Relaxed structures: Pm-3m MgAg(100) on Fm-3m TaN(100)

9 cells of MgAg(100) on 10 of TaN(100), with [001] along [01-2]; the film is strained by −0.4% and −0.4% in the plane and +0.8% along its normal. The learned potential PET-MAD placed the film on the substrate, for up to three pairs of terminations. DFT then relaxed up to 6 Å on each side of the interface, with the rest of the substrate held and the rest of the film rigid, and the same atoms of each slab alone.

The interface (36 Ag, 36 Mg, 60 N and 60 Ta atoms), relaxed in r2SCAN+rVV10:
192
Lattice="3.1032 9.3095 0 -9.3095 3.1032 0 0 0 38.4" pbc="T T F"
N -6.484 3.003 6.632
N -3.381 3.003 6.632
N -0.277 3.003 6.632
N -6.484 6.106 6.632
N -3.381 6.106 6.632
N -0.277 6.106 6.632
N -6.484 9.209 6.632
N -3.381 9.209 6.632
N -0.277 9.209 6.632
N 2.826 9.209 6.632
Ta -1.831 1.448 6.993
Ta -8.037 4.551 6.993
Ta -4.934 4.551 6.993
Ta -1.831 4.551 6.993
Ta 1.272 4.551 6.993
Ta -4.934 7.654 6.993
Ta -1.831 7.654 6.993
Ta 1.272 7.654 6.993
Ta -4.934 10.757 6.993
Ta -1.831 10.757 6.993
Ta -6.444 3.025 8.918
Ta -3.341 3.025 8.918
Ta -0.238 3.025 8.918
Ta -6.444 6.128 8.918
Ta -3.341 6.128 8.918
Ta -0.238 6.128 8.918
Ta -6.444 9.231 8.918
Ta -3.341 9.231 8.918
Ta -0.238 9.231 8.918
Ta 2.865 9.231 8.918
N -1.789 1.476 9.169
N -7.995 4.58 9.169
N -4.892 4.58 9.169
N -1.789 4.58 9.169
N 1.314 4.58 9.169
N -4.892 7.683 9.169
N -1.789 7.683 9.169
N 1.314 7.683 9.169
N -4.892 10.786 9.169
N -1.789 10.786 9.169
N -6.507 3.011 11.173
N -3.404 3.011 11.173
N -0.301 3.011 11.173
N -6.507 6.114 11.173
N -3.404 6.114 11.173
N -0.301 6.114 11.173
N -6.507 9.217 11.173
N -3.404 9.217 11.173
N -0.301 9.217 11.173
N 2.802 9.217 11.173
Ta -1.844 1.462 11.384
Ta -8.05 4.565 11.384
Ta -4.947 4.565 11.384
Ta -1.844 4.565 11.384
Ta 1.259 4.565 11.384
Ta -4.947 7.668 11.384
Ta -1.844 7.668 11.384
Ta 1.259 7.668 11.384
Ta -4.947 10.771 11.384
Ta -1.844 10.771 11.384
Ta -0.148 2.921 13.386
Ta -6.293 2.988 13.389
Ta -3.431 3.112 13.397
Ta -3.228 6.038 13.387
Ta -6.49 6.218 13.393
Ta -0.314 6.22 13.381
Ta -6.309 9.137 13.371
Ta -0.154 9.14 13.392
Ta -3.415 9.322 13.387
Ta 2.817 9.36 13.388
N 1.445 7.603 13.509
N -1.88 1.563 13.619
N -7.866 4.508 13.63
N -1.686 4.49 13.621
N -4.937 4.693 13.646
N 1.247 4.652 13.573
N -4.771 7.582 13.631
N -1.873 7.769 13.616
N -1.695 10.697 13.63
N -4.937 10.899 13.591
N -0.143 3.012 15.616
N -6.563 6.171 15.638
N -0.337 6.243 15.563
N -6.384 9.172 15.566
N -0.133 9.179 15.605
N 2.787 9.216 15.588
N -3.398 9.297 15.62
N -6.358 2.961 15.652
N -3.356 3.122 15.68
N -3.305 6.091 15.664
Ta 1.358 7.558 15.694
Ta -1.803 1.545 15.833
Ta -7.97 4.487 15.843
Ta -1.7 4.571 15.845
Ta 1.248 4.686 15.782
Ta -1.868 7.759 15.835
Ta -4.927 10.843 15.805
Ta -4.973 4.664 15.885
Ta -4.885 7.619 15.859
Ta -1.702 10.738 15.855
Ta -0.179 5.991 17.744
Ta -6.263 9.348 17.744
Ta -0.234 0.08 17.77
Ta -0.315 2.973 17.796
Ta -6.296 6.224 17.833
N 1.327 7.691 17.767
Ta -3.241 9.215 17.808
Ta -0.353 9.23 17.783
Ta -3.366 2.89 17.868
Ta -6.558 3.151 17.852
Ta -3.221 6.138 17.863
N 1.411 4.591 17.987
N -1.823 4.509 18.127
N -4.821 4.574 18.12
N -7.975 4.742 18.132
N -1.689 7.613 18.118
N -1.885 10.84 18.141
N -4.857 10.869 18.088
N -1.849 1.403 18.154
N -4.79 7.733 18.165
Mg 1.709 5.322 20.181
Mg -1.603 4.083 20.32
Mg -4.843 4.599 20.266
Mg -8.125 5.146 20.297
Mg -0.982 7.302 20.264
Mg -4.347 7.899 20.345
Mg 0.956 10 20.321
Mg -2.322 10.688 20.316
Mg -5.649 11.196 20.291
Ag -3.576 2.669 21.799
Ag -6.798 3.356 21.805
Ag -2.929 5.906 21.791
Ag -6.156 6.525 21.771
Ag 1.332 7.658 21.928
Ag -0.719 1.745 22.24
Ag 0.336 4.465 22.235
Ag -1.915 8.763 22.227
Ag -4.628 9.827 22.261
Mg -4.851 4.63 23.554
Mg -0.734 6.674 23.607
Mg -6.874 8.747 23.582
Mg 0.318 9.798 23.594
Mg -5.894 11.892 23.582
Mg -1.854 3.714 23.698
Mg -7.852 5.555 23.705
Mg -3.921 7.625 23.696
Mg -2.651 10.943 23.705
Ag -0.709 1.525 25.297
Ag -3.812 2.56 25.297
Ag -6.915 3.594 25.297
Ag 0.326 4.628 25.297
Ag -2.777 5.663 25.297
Ag -5.881 6.697 25.297
Ag 1.36 7.731 25.297
Ag -1.743 8.766 25.297
Ag -4.846 9.8 25.297
Mg -1.743 3.594 26.954
Mg -4.846 4.628 26.954
Mg -7.949 5.663 26.954
Mg -0.709 6.697 26.954
Mg -3.812 7.731 26.954
Mg -6.915 8.766 26.954
Mg 0.326 9.8 26.954
Mg -2.777 10.835 26.954
Mg -5.881 11.869 26.954
Ag -0.71 1.527 28.581
Ag -3.813 2.561 28.581
Ag -6.917 3.595 28.581
Ag 0.324 4.63 28.581
Ag -2.779 5.664 28.581
Ag -5.882 6.699 28.581
Ag 1.359 7.733 28.581
Ag -1.745 8.767 28.581
Ag -4.848 9.802 28.581
Mg -1.744 3.594 30.255
Mg -4.848 4.628 30.255
Mg -7.951 5.662 30.255
Mg -0.71 6.697 30.255
Mg -3.813 7.731 30.255
Mg -6.916 8.766 30.255
Mg 0.324 9.8 30.255
Mg -2.779 10.834 30.255
Mg -5.882 11.869 30.255
Ag -0.71 1.525 31.818
Ag -3.813 2.56 31.818
Ag -6.916 3.594 31.818
Ag 0.324 4.628 31.818
Ag -2.779 5.663 31.818
Ag -5.882 6.697 31.818
Ag 1.359 7.731 31.818
Ag -1.744 8.766 31.818
Ag -4.848 9.8 31.818

The slab of Fm-3m TaN(100) alone (60 N and 60 Ta atoms), relaxed in r2SCAN+rVV10:
120
Lattice="3.1032 9.3095 0 -9.3095 3.1032 0 0 0 25.6" pbc="T T F"
N -6.484 3.003 7.046
N -3.381 3.003 7.046
N -0.277 3.003 7.046
N -6.484 6.106 7.046
N -3.381 6.106 7.046
N -0.277 6.106 7.046
N -6.484 9.209 7.046
N -3.381 9.209 7.046
N -0.277 9.209 7.046
N 2.826 9.209 7.046
Ta -1.831 1.448 7.407
Ta -8.037 4.551 7.407
Ta -4.934 4.551 7.407
Ta -1.831 4.551 7.407
Ta 1.272 4.551 7.407
Ta -4.934 7.654 7.407
Ta -1.831 7.654 7.407
Ta 1.272 7.654 7.407
Ta -4.934 10.757 7.407
Ta -1.831 10.757 7.407
Ta -6.444 3.025 9.333
Ta -3.341 3.025 9.333
Ta -0.238 3.025 9.333
Ta -6.444 6.128 9.333
Ta -3.341 6.128 9.333
Ta -0.238 6.128 9.333
Ta -6.444 9.231 9.333
Ta -3.341 9.231 9.333
Ta -0.238 9.231 9.333
Ta 2.865 9.231 9.333
N -1.789 1.476 9.584
N -7.995 4.58 9.584
N -4.892 4.58 9.584
N -1.789 4.58 9.584
N 1.314 4.58 9.584
N -4.892 7.683 9.584
N -1.789 7.683 9.584
N 1.314 7.683 9.584
N -4.892 10.786 9.584
N -1.789 10.786 9.584
N -6.507 3.011 11.587
N -3.404 3.011 11.587
N -0.301 3.011 11.587
N -6.507 6.114 11.587
N -3.404 6.114 11.587
N -0.301 6.114 11.587
N -6.507 9.217 11.587
N -3.404 9.217 11.587
N -0.301 9.217 11.587
N 2.802 9.217 11.587
Ta -1.844 1.462 11.799
Ta -8.05 4.565 11.799
Ta -4.947 4.565 11.799
Ta -1.844 4.565 11.799
Ta 1.259 4.565 11.799
Ta -4.947 7.668 11.799
Ta -1.844 7.668 11.799
Ta 1.259 7.668 11.799
Ta -4.947 10.771 11.799
Ta -1.844 10.771 11.799
Ta -6.254 3.029 13.792
Ta -3.455 3.029 13.806
Ta -0.048 3.029 13.792
Ta -6.559 6.132 13.806
Ta -3.151 6.132 13.792
Ta -0.352 6.132 13.806
Ta -6.254 9.235 13.792
Ta -3.456 9.236 13.806
Ta -0.048 9.235 13.792
Ta 2.75 9.235 13.806
N -1.751 1.625 14.007
N -7.952 4.432 14.005
N -1.745 4.433 14.005
N -4.854 4.728 14.007
N 1.353 4.728 14.007
N -4.849 7.536 14.005
N 1.358 7.536 14.005
N -1.751 7.831 14.007
N -1.746 10.639 14.005
N -4.854 10.934 14.007
N -6.294 3.038 16.03
N -3.46 3.009 16.029
N -0.088 3.037 16.03
N -6.563 6.112 16.03
N -3.191 6.141 16.029
N -0.356 6.112 16.03
N -6.294 9.244 16.03
N -3.46 9.215 16.029
N -0.088 9.244 16.03
N 2.747 9.215 16.03
Ta -1.76 1.606 16.203
Ta -7.992 4.443 16.202
Ta -1.785 4.443 16.202
Ta -4.863 4.709 16.203
Ta 1.343 4.709 16.203
Ta -4.888 7.546 16.202
Ta 1.318 7.546 16.202
Ta -1.76 7.812 16.203
Ta -1.785 10.649 16.202
Ta -4.863 10.915 16.203
Ta -6.397 3.033 18.136
Ta -3.26 3.034 18.132
Ta -0.191 3.033 18.136
Ta -6.363 6.137 18.132
Ta -3.294 6.136 18.136
Ta -0.157 6.137 18.132
Ta -6.397 9.239 18.136
Ta -3.26 9.24 18.132
Ta -0.191 9.24 18.136
Ta 2.946 9.24 18.132
N -1.726 1.463 18.53
N -7.933 4.604 18.527
N -4.83 4.567 18.53
N -1.727 4.604 18.526
N 1.377 4.567 18.53
N -4.83 7.707 18.526
N -1.726 7.67 18.53
N 1.376 7.707 18.527
N -4.83 10.773 18.53
N -1.727 10.81 18.526

The strained slab of Pm-3m MgAg(100) alone (36 Ag and 36 Mg atoms), relaxed in r2SCAN+rVV10:
72
Lattice="3.1032 9.3095 0 -9.3095 3.1032 0 0 0 25.6" pbc="T T F"
Mg -1.765 3.587 7.116
Mg -4.868 4.621 7.119
Mg -7.97 5.655 7.116
Mg -0.73 6.69 7.117
Mg -3.834 7.723 7.117
Mg -6.936 8.759 7.116
Mg 0.304 9.792 7.116
Mg -2.798 10.827 7.116
Mg -5.902 11.862 7.116
Ag -0.731 1.518 8.655
Ag -3.832 2.551 8.656
Ag -6.938 3.585 8.656
Ag 0.305 4.621 8.656
Ag -2.798 5.656 8.656
Ag -5.903 6.691 8.656
Ag 1.34 7.724 8.655
Ag -1.765 8.758 8.656
Ag -4.867 9.794 8.656
Mg -1.764 3.586 10.328
Mg -4.868 4.62 10.328
Mg -7.971 5.655 10.328
Mg -0.73 6.69 10.328
Mg -3.833 7.724 10.328
Mg -6.937 8.758 10.328
Mg 0.304 9.792 10.328
Mg -2.799 10.827 10.328
Mg -5.902 11.861 10.328
Ag -0.73 1.517 11.969
Ag -3.833 2.552 11.969
Ag -6.937 3.586 11.969
Ag 0.304 4.62 11.969
Ag -2.799 5.655 11.969
Ag -5.902 6.689 11.969
Ag 1.338 7.723 11.969
Ag -1.765 8.758 11.969
Ag -4.868 9.792 11.969
Mg -1.765 3.586 13.626
Mg -4.868 4.62 13.626
Mg -7.971 5.655 13.626
Mg -0.73 6.689 13.626
Mg -3.833 7.723 13.626
Mg -6.937 8.758 13.626
Mg 0.304 9.792 13.626
Mg -2.799 10.827 13.626
Mg -5.902 11.861 13.626
Ag -0.732 1.519 15.252
Ag -3.835 2.553 15.252
Ag -6.938 3.587 15.252
Ag 0.302 4.622 15.252
Ag -2.801 5.656 15.252
Ag -5.904 6.691 15.252
Ag 1.337 7.725 15.252
Ag -1.766 8.759 15.252
Ag -4.869 9.794 15.252
Mg -1.766 3.586 16.927
Mg -4.869 4.62 16.927
Mg -7.972 5.654 16.927
Mg -0.732 6.689 16.927
Mg -3.835 7.723 16.927
Mg -6.938 8.758 16.927
Mg 0.303 9.792 16.927
Mg -2.801 10.826 16.927
Mg -5.904 11.861 16.927
Ag -0.732 1.517 18.49
Ag -3.835 2.552 18.49
Ag -6.938 3.586 18.49
Ag 0.303 4.62 18.49
Ag -2.8 5.655 18.49
Ag -5.904 6.689 18.49
Ag 1.337 7.723 18.49
Ag -1.766 8.758 18.49
Ag -4.869 9.792 18.49

The interface (36 Ag, 36 Mg, 60 N and 60 Ta atoms), relaxed in r2SCAN+rVV10:
192
Lattice="3.1032 9.3095 0 -9.3095 3.1032 0 0 0 38.4" pbc="T T F"
N -6.484 3.003 6.595
N -3.381 3.003 6.595
N -0.277 3.003 6.595
N -6.484 6.106 6.595
N -3.381 6.106 6.595
N -0.277 6.106 6.595
N -6.484 9.209 6.595
N -3.381 9.209 6.595
N -0.277 9.209 6.595
N 2.826 9.209 6.595
Ta -1.831 1.448 6.957
Ta -8.037 4.551 6.957
Ta -4.934 4.551 6.957
Ta -1.831 4.551 6.957
Ta 1.272 4.551 6.957
Ta -4.934 7.654 6.957
Ta -1.831 7.654 6.957
Ta 1.272 7.654 6.957
Ta -4.934 10.757 6.957
Ta -1.831 10.757 6.957
Ta -6.444 3.025 8.882
Ta -3.341 3.025 8.882
Ta -0.238 3.025 8.882
Ta -6.444 6.128 8.882
Ta -3.341 6.128 8.882
Ta -0.238 6.128 8.882
Ta -6.444 9.231 8.882
Ta -3.341 9.231 8.882
Ta -0.238 9.231 8.882
Ta 2.865 9.231 8.882
N -1.789 1.476 9.133
N -7.995 4.58 9.133
N -4.892 4.58 9.133
N -1.789 4.58 9.133
N 1.314 4.58 9.133
N -4.892 7.683 9.133
N -1.789 7.683 9.133
N 1.314 7.683 9.133
N -4.892 10.786 9.133
N -1.789 10.786 9.133
N -6.507 3.011 11.137
N -3.404 3.011 11.137
N -0.301 3.011 11.137
N -6.507 6.114 11.137
N -3.404 6.114 11.137
N -0.301 6.114 11.137
N -6.507 9.217 11.137
N -3.404 9.217 11.137
N -0.301 9.217 11.137
N 2.802 9.217 11.137
Ta -1.844 1.462 11.348
Ta -8.05 4.565 11.348
Ta -4.947 4.565 11.348
Ta -1.844 4.565 11.348
Ta 1.259 4.565 11.348
Ta -4.947 7.668 11.348
Ta -1.844 7.668 11.348
Ta 1.259 7.668 11.348
Ta -4.947 10.771 11.348
Ta -1.844 10.771 11.348
Ta -6.3 3.029 13.348
Ta -3.474 3 13.363
Ta -0.071 3.041 13.363
Ta -6.586 6.104 13.368
Ta -3.18 6.125 13.366
Ta -0.378 6.13 13.382
Ta -6.302 9.235 13.362
Ta -3.523 9.217 13.381
Ta 2.699 9.245 13.364
Ta -0.111 9.274 13.354
N -7.999 4.413 13.512
N -1.772 4.409 13.504
N -4.879 4.708 13.548
N -4.898 7.503 13.527
N 1.307 7.551 13.535
N -1.798 7.854 13.499
N -4.905 10.957 13.495
N -1.772 1.635 13.556
N 1.338 4.728 13.559
N -1.815 10.639 13.556
N -3.35 2.869 15.622
N -6.486 3.132 15.608
N -0.278 3.14 15.599
N -0.301 5.967 15.606
N -6.407 6.051 15.6
N -3.298 6.279 15.594
N -3.304 9.074 15.602
N 2.886 9.126 15.588
N -6.471 9.343 15.581
N -0.266 9.361 15.613
Ta -1.989 4.549 15.664
Ta -8.084 4.628 15.694
Ta -4.753 4.594 15.742
Ta 1.163 7.65 15.737
Ta -4.97 7.696 15.715
Ta -1.604 7.682 15.666
Ta -4.796 10.715 15.655
Ta -1.713 1.455 15.756
Ta 1.381 4.601 15.766
Ta -1.931 10.777 15.764
N -1.802 7.665 17.749
Ta 2.824 9.261 17.74
Ta -0.28 2.925 17.765
Ta -6.327 3.032 17.784
Ta -3.485 2.986 17.805
N -1.785 4.592 17.769
Ta -3.478 6.019 17.762
Ta -6.613 6.199 17.786
Ta -0.079 6.165 17.784
Ta -6.438 9.151 17.778
Ta -0.095 9.258 17.789
Ta -3.349 9.382 17.775
N -4.935 10.833 17.795
N -7.975 4.516 17.871
N -4.857 7.656 17.899
N -1.823 1.547 17.995
N -4.996 4.614 17.983
N 1.22 4.555 18.03
N 1.405 7.692 17.963
N -1.756 10.696 18.013
Ag -1.428 7.53 20.179
Ag -2.514 4.394 20.288
Ag -5.722 5.464 20.445
Ag -4.675 8.688 20.351
Ag -3.517 1.38 20.454
Ag -6.718 2.382 20.534
Ag 0.608 3.328 20.491
Ag 1.687 6.519 20.456
Ag -0.416 0.351 20.578
Mg -0.484 5.522 21.92
Mg -3.517 6.521 21.858
Mg -2.524 9.534 21.923
Mg -1.504 2.454 22.038
Mg -4.551 3.432 21.979
Mg -6.631 7.552 22.01
Mg 0.505 8.565 21.964
Mg -7.661 4.449 22.114
Mg -5.644 10.624 22.081
Ag -0.5 0.322 23.631
Ag -3.583 1.335 23.62
Ag -6.623 2.325 23.625
Ag 0.588 3.461 23.638
Ag -5.555 5.492 23.633
Ag 1.567 6.518 23.634
Ag -4.562 8.543 23.642
Ag -2.52 4.502 23.658
Ag -1.513 7.534 23.668
Mg -1.488 2.38 25.285
Mg -4.592 3.414 25.285
Mg -7.695 4.448 25.285
Mg -0.454 5.483 25.285
Mg -3.557 6.517 25.285
Mg -6.66 7.551 25.285
Mg 0.58 8.586 25.285
Mg -2.523 9.62 25.285
Mg -5.626 10.655 25.285
Ag -0.454 0.311 26.941
Ag -3.557 1.345 26.941
Ag -6.66 2.38 26.941
Ag 0.58 3.414 26.941
Ag -2.523 4.448 26.941
Ag -5.626 5.483 26.941
Ag 1.615 6.517 26.941
Ag -1.488 7.551 26.941
Ag -4.592 8.586 26.941
Mg -1.488 2.379 28.552
Mg -4.591 3.413 28.552
Mg -7.695 4.448 28.552
Mg -0.454 5.482 28.552
Mg -3.557 6.516 28.552
Mg -6.66 7.551 28.552
Mg 0.581 8.585 28.552
Mg -2.523 9.62 28.552
Mg -5.626 10.654 28.552
Ag -0.454 0.312 30.229
Ag -3.557 1.346 30.229
Ag -6.66 2.381 30.229
Ag 0.58 3.415 30.229
Ag -2.523 4.45 30.229
Ag -5.626 5.484 30.229
Ag 1.615 6.518 30.229
Ag -1.489 7.553 30.229
Ag -4.592 8.587 30.229
Mg -1.489 2.38 31.788
Mg -4.592 3.414 31.788
Mg -7.695 4.449 31.788
Mg -0.455 5.483 31.788
Mg -3.558 6.517 31.788
Mg -6.661 7.552 31.788
Mg 0.58 8.586 31.788
Mg -2.523 9.62 31.788
Mg -5.627 10.655 31.788

The strained slab of Pm-3m MgAg(100) alone (36 Ag and 36 Mg atoms), relaxed in r2SCAN+rVV10:
72
Lattice="3.1032 9.3095 0 -9.3095 3.1032 0 0 0 25.6" pbc="T T F"
Ag -0.805 0.468 7.116
Ag -3.908 1.502 7.116
Ag -7.011 2.536 7.116
Ag 0.229 3.571 7.116
Ag -2.874 4.605 7.116
Ag -5.977 5.64 7.116
Ag 1.264 6.674 7.116
Ag -1.839 7.708 7.116
Ag -4.943 8.743 7.116
Mg -1.84 2.536 8.679
Mg -4.943 3.57 8.679
Mg -8.046 4.605 8.679
Mg -0.805 5.639 8.679
Mg -3.908 6.674 8.679
Mg -7.011 7.708 8.679
Mg 0.229 8.742 8.679
Mg -2.874 9.777 8.679
Mg -5.977 10.811 8.679
Ag -0.806 0.468 10.354
Ag -3.909 1.503 10.354
Ag -7.013 2.537 10.354
Ag 0.228 3.571 10.354
Ag -2.875 4.606 10.354
Ag -5.978 5.64 10.354
Ag 1.263 6.675 10.354
Ag -1.841 7.709 10.354
Ag -4.944 8.743 10.354
Mg -1.839 2.536 11.98
Mg -4.942 3.57 11.98
Mg -8.045 4.605 11.98
Mg -0.805 5.639 11.98
Mg -3.908 6.673 11.98
Mg -7.011 7.708 11.98
Mg 0.23 8.742 11.98
Mg -2.874 9.776 11.98
Mg -5.977 10.811 11.98
Ag -0.805 0.467 13.636
Ag -3.908 1.501 13.636
Ag -7.011 2.536 13.636
Ag 0.23 3.57 13.636
Ag -2.874 4.605 13.636
Ag -5.977 5.639 13.636
Ag 1.264 6.673 13.636
Ag -1.839 7.708 13.636
Ag -4.942 8.742 13.636
Mg -1.839 2.535 15.248
Mg -4.942 3.569 15.248
Mg -8.045 4.604 15.248
Mg -0.805 5.638 15.248
Mg -3.908 6.673 15.248
Mg -7.011 7.707 15.248
Mg 0.23 8.741 15.248
Mg -2.873 9.776 15.248
Mg -5.976 10.81 15.248
Ag -0.805 0.468 16.924
Ag -3.908 1.503 16.924
Ag -7.011 2.537 16.924
Ag 0.23 3.571 16.924
Ag -2.874 4.606 16.924
Ag -5.977 5.64 16.924
Ag 1.264 6.675 16.924
Ag -1.839 7.709 16.924
Ag -4.942 8.743 16.924
Mg -1.84 2.536 18.484
Mg -4.943 3.57 18.484
Mg -8.046 4.605 18.484
Mg -0.805 5.639 18.484
Mg -3.909 6.674 18.484
Mg -7.012 7.708 18.484
Mg 0.229 8.742 18.484
Mg -2.874 9.777 18.484
Mg -5.977 10.811 18.484
